Relaxed crystal structures

Er2Sn2O7 (Fd-3m), relaxed in r2SCAN:
{"group": "Fd-3m", "origin": 2, "cell": {"a": 10.332}, "sites": [["Er", "16c", 0, 0, 0], ["Sn", "16d", 0.5, 0.5, 0.5], ["O", "8a", 0.125, 0.125, 0.125], ["O", "48f", 0.4105, 0.125, 0.125]]}
